Relaxed structures: P63/mmc Zr(10-11) on P63cm YInO3(10-10)

4 cells of Zr(10-11) on 1 of YInO3(10-10), with [1-210] along [1-210]; the film is strained by +4.7% and −3.0% in the plane and −1.2% along its normal. The learned potential PET-MAD placed the film on the substrate, for up to three pairs of terminations. DFT then relaxed up to 6 Å on each side of the interface, with the rest of the substrate held and the rest of the film rigid, and the same atoms of each slab alone.

The interface (In24O72Y24Zr40), relaxed in r2SCAN+rVV10:
160
Lattice="6.2753 0 0 0 12.2627 0 0 0 46.08" pbc="T T F"
O 5.228 4.878 6.89
O 1.048 11.01 6.889
O 2.921 3.334 6.963
O 3.358 9.468 6.96
In 4.972 2.863 7.109
O 1.327 6.981 7.149
In 1.307 8.996 7.109
O 4.954 0.848 7.151
Y 3.131 5.629 7.204
Y 3.145 11.763 7.205
O 2.01 0.744 8.645
O 4.266 6.876 8.643
In 2.024 2.843 8.763
O 6.24 3.187 8.824
Y 6.27 5.746 8.751
In 4.252 8.974 8.761
O 0.037 9.319 8.825
Y 0.005 11.876 8.751
O 2.148 4.976 9.026
O 4.128 11.107 9.025
O 5.41 0.811 10.627
O 3.102 2.491 10.592
In 5.206 2.884 10.636
O 5.061 4.984 10.606
O 0.866 6.943 10.626
O 3.176 8.622 10.591
In 1.071 9.016 10.636
O 1.215 11.115 10.607
Y 3.141 0.08 10.658
Y 3.135 6.211 10.658
O 2.179 4.981 12.281
O 4.097 11.112 12.281
In 2.092 2.879 12.432
O 0 3.226 12.432
Y 0 5.758 12.432
In 4.184 9.011 12.432
O 0 9.357 12.432
Y 0 11.889 12.432
O 2 0.8 12.591
O 4.275 6.931 12.591
O 5.138 0.8 14.084
O 1.138 6.931 14.084
In 5.229 2.879 14.243
O 3.138 3.226 14.243
Y 3.138 5.758 14.243
In 1.046 9.011 14.243
O 3.138 9.357 14.243
Y 3.138 11.889 14.243
O 5.316 4.981 14.394
O 0.959 11.112 14.394
Y 0 0.061 16.055
O 2.275 0.8 16.055
O 0 2.484 16.055
In 2.092 2.879 16.055
O 1.918 4.981 16.055
Y 0 6.193 16.055
O 4 6.931 16.055
O 0 8.615 16.055
In 4.183 9.011 16.055
O 4.357 11.112 16.055
O 5.316 4.981 17.716
O 0.959 11.112 17.716
In 5.229 2.879 17.866
O 3.138 3.226 17.866
Y 3.138 5.758 17.866
In 1.046 9.011 17.866
O 3.138 9.357 17.866
Y 3.138 11.889 17.866
O 5.138 0.8 18.025
O 1.138 6.931 18.025
O 2 0.8 19.519
O 4.275 6.931 19.519
In 2.092 2.879 19.678
O 0 3.226 19.678
Y 0 5.758 19.678
In 4.184 9.011 19.678
O 0 9.357 19.678
Y 0 11.889 19.678
O 2.179 4.981 19.828
O 4.097 11.112 19.828
Y 3.138 0.061 21.489
O 5.413 0.8 21.489
O 3.138 2.484 21.489
In 5.23 2.879 21.489
O 5.056 4.981 21.489
Y 3.138 6.193 21.489
O 0.862 6.931 21.489
O 3.138 8.615 21.489
In 1.046 9.011 21.489
O 1.22 11.112 21.489
O 2.2 4.963 23.128
O 4.075 11.094 23.128
In 2.11 2.86 23.343
O 6.273 3.209 23.299
Y 0.038 5.732 23.262
In 4.165 8.991 23.343
O 0.002 9.341 23.299
Y 6.237 11.863 23.262
O 1.993 0.767 23.428
O 4.282 6.898 23.428
O 4.981 0.667 25.014
Y 3.267 5.67 24.98
O 1.294 6.798 25.014
Y 3.008 11.801 24.98
O 3.284 3.324 25.087
O 2.992 9.455 25.087
In 5.435 2.83 25.315
O 5.365 5.084 25.267
In 0.84 8.961 25.315
O 0.91 11.215 25.266
In 1.806 2.511 26.6
In 4.469 8.642 26.601
Y 0.366 5.883 26.798
Y 5.91 12.015 26.797
O 2.439 5.29 27.631
O 3.837 11.421 27.631
O 5.041 1.591 27.85
O 1.235 7.723 27.85
O 1.169 0.14 28.434
O 5.107 6.271 28.436
Zr 3.248 0.961 28.638
Zr 3.028 7.091 28.638
Zr 0.089 1.75 29.372
Zr 2.156 4.161 29.397
Zr 6.186 7.881 29.371
Zr 4.122 10.294 29.398
Zr 5.408 4.729 29.819
Zr 0.872 10.86 29.818
Zr 5.375 0.073 31.723
Zr 0.907 6.206 31.721
Zr 3.841 2.775 31.846
Zr 3.963 6.112 31.771
Zr 2.44 8.907 31.846
Zr 2.318 12.243 31.769
Zr 0.749 2.944 32.117
Zr 5.532 9.075 32.118
Zr 2.356 4.714 34.106
Zr 5.494 4.714 34.106
Zr 0.787 10.845 34.106
Zr 3.925 10.845 34.106
Zr 2.356 1.428 34.478
Zr 5.494 1.428 34.478
Zr 0.788 7.559 34.478
Zr 3.925 7.559 34.478
Zr 0.786 3.263 36.547
Zr 3.923 3.263 36.547
Zr 2.355 9.394 36.547
Zr 5.492 9.394 36.547
Zr 2.362 6.112 36.95
Zr 5.499 6.112 36.95
Zr 0.793 12.243 36.95
Zr 3.93 12.243 36.95
Zr 2.348 1.896 38.882
Zr 5.486 1.896 38.882
Zr 0.779 8.027 38.882
Zr 3.917 8.027 38.882
Zr 0.785 4.698 39.183
Zr 3.923 4.698 39.183
Zr 2.354 10.829 39.183
Zr 5.492 10.829 39.183

The strained slab of P63/mmc Zr(10-11) alone (Zr40), relaxed in r2SCAN+rVV10:
40
Lattice="6.2753 0 0 0 12.2627 0 0 0 23.04" pbc="T T F"
Zr 0.783 1.338 6.616
Zr 3.92 1.338 6.616
Zr 2.351 7.469 6.616
Zr 5.489 7.469 6.616
Zr 2.354 4.187 6.921
Zr 5.492 4.187 6.921
Zr 0.785 10.319 6.921
Zr 3.923 10.319 6.921
Zr 0.789 6.118 8.875
Zr 3.926 6.118 8.875
Zr 2.358 12.249 8.875
Zr 5.495 12.249 8.875
Zr 0.788 2.853 9.224
Zr 3.926 2.853 9.224
Zr 2.357 8.985 9.224
Zr 5.495 8.985 9.224
Zr 2.355 4.657 11.329
Zr 5.492 4.657 11.329
Zr 0.786 10.788 11.329
Zr 3.923 10.788 11.329
Zr 2.355 1.371 11.701
Zr 5.493 1.371 11.701
Zr 0.786 7.503 11.701
Zr 3.924 7.503 11.701
Zr 0.785 3.206 13.77
Zr 3.922 3.206 13.77
Zr 2.353 9.337 13.77
Zr 5.491 9.337 13.77
Zr 2.36 6.055 14.173
Zr 5.498 6.055 14.173
Zr 0.792 12.186 14.173
Zr 3.929 12.186 14.173
Zr 2.347 1.839 16.105
Zr 5.484 1.839 16.105
Zr 0.778 7.97 16.105
Zr 3.915 7.97 16.105
Zr 0.784 4.641 16.406
Zr 3.922 4.641 16.406
Zr 2.353 10.772 16.406
Zr 5.49 10.772 16.406

The interface (In24O72Y24Zr40), relaxed in r2SCAN+rVV10:
160
Lattice="6.2753 0 0 0 12.2627 0 0 0 46.08" pbc="T T F"
O 1.78 0.902 6.964
O 6.059 3.372 7.019
O 4.501 7.035 6.963
O 0.222 9.507 7.019
In 1.829 2.915 7.174
O 2.108 4.929 7.19
In 4.45 9.046 7.172
O 4.168 11.06 7.188
Y 6.204 5.663 7.262
Y 0.073 11.796 7.262
Y 3.153 0.065 8.804
O 5.403 0.773 8.849
In 5.172 2.873 8.828
Y 3.123 6.197 8.804
O 0.874 6.904 8.847
In 1.104 9.005 8.827
O 3.108 2.478 8.876
O 3.17 8.61 8.873
O 5.02 5.004 8.953
O 1.257 11.135 8.953
O 2.168 4.977 10.521
O 4.108 11.108 10.521
In 2.075 2.879 10.691
O 6.245 3.198 10.656
Y 6.27 5.757 10.726
In 4.2 9.011 10.69
O 0.031 9.33 10.656
Y 0.006 11.888 10.726
O 2.009 0.809 10.854
O 4.267 6.94 10.852
O 5.138 0.8 12.334
O 1.138 6.931 12.334
In 5.229 2.879 12.493
O 3.138 3.226 12.493
Y 3.138 5.758 12.493
In 1.046 9.011 12.493
O 3.138 9.357 12.493
Y 3.138 11.889 12.493
O 5.316 4.981 12.644
O 0.959 11.112 12.644
Y 0 0.061 14.305
O 2.275 0.8 14.305
O 0 2.484 14.305
In 2.092 2.879 14.305
O 1.918 4.981 14.305
Y 0 6.193 14.305
O 4 6.931 14.305
O 0 8.615 14.305
In 4.183 9.011 14.305
O 4.357 11.112 14.305
O 5.316 4.981 15.965
O 0.959 11.112 15.965
In 5.229 2.879 16.116
O 3.138 3.226 16.116
Y 3.138 5.758 16.116
In 1.046 9.011 16.116
O 3.138 9.357 16.116
Y 3.138 11.889 16.116
O 5.138 0.8 16.275
O 1.138 6.931 16.275
O 2 0.8 17.769
O 4.275 6.931 17.769
In 2.092 2.879 17.927
O 0 3.226 17.928
Y 0 5.758 17.928
In 4.184 9.011 17.927
O 0 9.357 17.928
Y 0 11.889 17.928
O 2.179 4.981 18.078
O 4.097 11.112 18.078
Y 3.138 0.061 19.739
O 5.413 0.8 19.739
O 3.138 2.484 19.739
In 5.23 2.879 19.739
O 5.056 4.981 19.739
Y 3.138 6.193 19.739
O 0.862 6.931 19.739
O 3.138 8.615 19.739
In 1.046 9.011 19.739
O 1.22 11.112 19.739
O 2.179 4.981 21.4
O 4.097 11.112 21.4
In 2.092 2.879 21.551
O 0 3.226 21.551
Y 0 5.758 21.551
In 4.184 9.011 21.551
O 0 9.357 21.551
Y 0 11.889 21.551
O 2 0.8 21.71
O 4.275 6.931 21.71
O 5.128 0.832 23.213
O 1.147 6.963 23.213
O 3.128 3.304 23.348
Y 3.144 5.748 23.301
O 3.147 9.435 23.348
Y 3.131 11.879 23.3
In 5.242 2.922 23.423
In 1.033 9.053 23.423
O 5.372 5.019 23.548
O 0.903 11.15 23.548
O 2.171 0.801 24.994
O 4.104 6.931 24.994
Y 6.265 0.202 25.089
Y 0.01 6.334 25.088
O 0.064 2.536 25.228
O 6.21 8.667 25.227
In 2.216 2.995 25.316
O 1.901 5.168 25.274
In 4.058 9.126 25.316
O 4.373 11.299 25.274
Y 3.234 6.093 26.748
Y 3.04 12.224 26.748
In 4.69 3.182 26.85
In 1.586 9.313 26.852
O 5.396 6.008 27.503
O 0.877 12.139 27.499
O 4.757 1.08 27.578
O 1.517 7.21 27.579
O 2.254 2.168 28.254
O 4.019 8.298 28.257
Zr 0.316 1.533 28.616
Zr 5.958 7.665 28.618
Zr 5.4 4.686 29.289
Zr 0.871 10.818 29.288
Zr 3.676 1.158 29.49
Zr 2.378 3.961 29.468
Zr 2.597 7.285 29.492
Zr 3.893 10.092 29.466
Zr 0.809 6.001 31.615
Zr 5.459 12.132 31.615
Zr 3.885 5.983 31.702
Zr 2.383 12.116 31.699
Zr 0.759 2.754 31.761
Zr 5.507 8.886 31.764
Zr 3.967 2.827 31.898
Zr 2.301 8.96 31.895
Zr 2.349 4.591 34
Zr 5.487 4.591 34
Zr 0.78 10.723 34
Zr 3.918 10.723 34
Zr 2.35 1.305 34.372
Zr 5.487 1.305 34.372
Zr 0.781 7.437 34.372
Zr 3.918 7.437 34.372
Zr 0.779 3.14 36.441
Zr 3.917 3.14 36.441
Zr 2.348 9.271 36.441
Zr 5.485 9.271 36.441
Zr 2.355 5.989 36.844
Zr 5.493 5.989 36.844
Zr 0.786 12.12 36.844
Zr 3.924 12.12 36.844
Zr 2.341 1.773 38.776
Zr 5.479 1.773 38.776
Zr 0.772 7.905 38.776
Zr 3.91 7.905 38.776
Zr 0.778 4.575 39.078
Zr 3.916 4.575 39.078
Zr 2.347 10.707 39.078
Zr 5.485 10.707 39.078

The interface (In24O72Y24Zr40), relaxed in r2SCAN+rVV10:
160
Lattice="6.2753 0 0 0 12.2627 0 0 0 46.08" pbc="T T F"
O 6.052 2.427 6.875
O 1.762 4.937 6.855
O 0.228 8.56 6.871
O 4.513 11.066 6.853
O 2.142 0.913 7.016
In 1.819 2.919 7.021
O 4.137 7.045 7.014
In 4.459 9.051 7.021
Y 6.236 0.172 7.123
Y 0.041 6.306 7.125
O 5.317 5.012 8.573
Y 3.147 5.759 8.649
O 0.959 11.144 8.573
In 5.152 2.899 8.679
O 3.095 3.286 8.722
In 1.123 9.031 8.679
O 3.182 9.418 8.722
Y 3.128 11.89 8.65
O 5.113 0.788 8.919
O 1.164 6.92 8.92
O 2.005 0.805 10.368
O 4.271 6.937 10.367
In 2.071 2.882 10.538
O 6.238 3.218 10.499
In 4.205 9.013 10.538
O 0.038 9.351 10.5
Y 6.274 5.733 10.568
Y 0.001 11.864 10.568
O 2.175 4.975 10.687
O 4.102 11.105 10.688
Y 3.138 0.061 12.341
O 5.413 0.8 12.341
O 3.138 2.484 12.341
In 5.23 2.879 12.341
O 5.056 4.981 12.341
Y 3.138 6.193 12.341
O 0.862 6.931 12.341
O 3.138 8.615 12.341
In 1.046 9.011 12.341
O 1.22 11.112 12.341
O 2.179 4.981 14.002
O 4.097 11.112 14.002
In 2.092 2.879 14.153
O 0 3.226 14.152
Y 0 5.758 14.152
In 4.184 9.011 14.153
O 0 9.357 14.152
Y 0 11.889 14.152
O 2 0.8 14.312
O 4.275 6.931 14.312
O 5.138 0.8 15.805
O 1.138 6.931 15.805
In 5.229 2.879 15.964
O 3.138 3.226 15.964
Y 3.138 5.758 15.964
In 1.046 9.011 15.964
O 3.138 9.357 15.964
Y 3.138 11.889 15.964
O 5.316 4.981 16.115
O 0.959 11.112 16.115
Y 0 0.061 17.776
O 2.275 0.8 17.776
O 0 2.484 17.776
In 2.092 2.879 17.776
O 1.918 4.981 17.776
Y 0 6.193 17.776
O 4 6.931 17.776
O 0 8.615 17.776
In 4.183 9.011 17.776
O 4.357 11.112 17.776
O 5.316 4.981 19.436
O 0.959 11.112 19.436
In 5.229 2.879 19.587
O 3.138 3.226 19.587
Y 3.138 5.758 19.587
In 1.046 9.011 19.587
O 3.138 9.357 19.587
Y 3.138 11.889 19.587
O 5.138 0.8 19.746
O 1.138 6.931 19.746
O 2 0.8 21.24
O 4.275 6.931 21.24
In 2.092 2.879 21.398
O 0 3.226 21.399
Y 0 5.758 21.399
In 4.184 9.011 21.398
O 0 9.357 21.399
Y 0 11.889 21.399
O 2.179 4.981 21.549
O 4.097 11.112 21.549
Y 3.091 0.08 23.168
O 5.397 0.77 23.225
O 3.139 2.484 23.206
O 5.067 4.967 23.177
Y 3.185 6.211 23.168
O 0.879 6.901 23.225
O 3.136 8.615 23.206
O 1.209 11.098 23.177
In 5.261 2.865 23.255
In 1.015 8.996 23.255
O 2.244 5.112 24.947
Y 0.059 5.7 24.905
O 4.033 11.244 24.947
Y 6.218 11.831 24.904
O 0.162 3.284 24.984
O 6.114 9.415 24.985
O 1.831 0.718 25.145
O 4.445 6.849 25.145
In 2.307 2.908 25.203
In 3.969 9.039 25.203
Y 3.21 0.027 26.663
In 4.923 2.959 26.69
Y 3.067 6.159 26.663
In 1.353 9.092 26.691
O 5.383 0.664 26.903
O 0.894 6.797 26.903
O 3.017 4.491 28.099
O 3.26 10.622 28.099
O 1.611 0.287 28.435
O 4.667 6.419 28.435
Zr 6.012 1.055 28.84
Zr 0.266 7.186 28.84
Zr 4.893 4.377 29.321
Zr 1.385 10.509 29.323
Zr 1.854 4.156 29.596
Zr 4.426 10.287 29.593
Zr 2.926 1.171 29.791
Zr 3.353 7.302 29.791
Zr 0.637 2.469 31.723
Zr 5.643 8.601 31.723
Zr 3.797 2.721 31.911
Zr 0.834 5.898 31.931
Zr 2.484 8.853 31.911
Zr 5.447 12.029 31.93
Zr 3.967 5.859 32.201
Zr 2.314 11.99 32.201
Zr 2.356 4.032 34.192
Zr 5.493 4.032 34.192
Zr 0.787 10.163 34.192
Zr 3.924 10.163 34.192
Zr 0.787 1.187 34.564
Zr 3.925 1.187 34.564
Zr 2.356 7.318 34.564
Zr 5.494 7.318 34.564
Zr 0.785 5.483 36.633
Zr 3.923 5.483 36.633
Zr 2.354 11.615 36.633
Zr 5.492 11.615 36.633
Zr 2.361 2.634 37.036
Zr 5.499 2.634 37.036
Zr 0.793 8.766 37.036
Zr 3.93 8.766 37.036
Zr 0.779 0.719 38.968
Zr 3.916 0.719 38.968
Zr 2.348 6.85 38.968
Zr 5.485 6.85 38.968
Zr 0.785 4.048 39.269
Zr 3.922 4.048 39.269
Zr 2.354 10.18 39.269
Zr 5.491 10.18 39.269
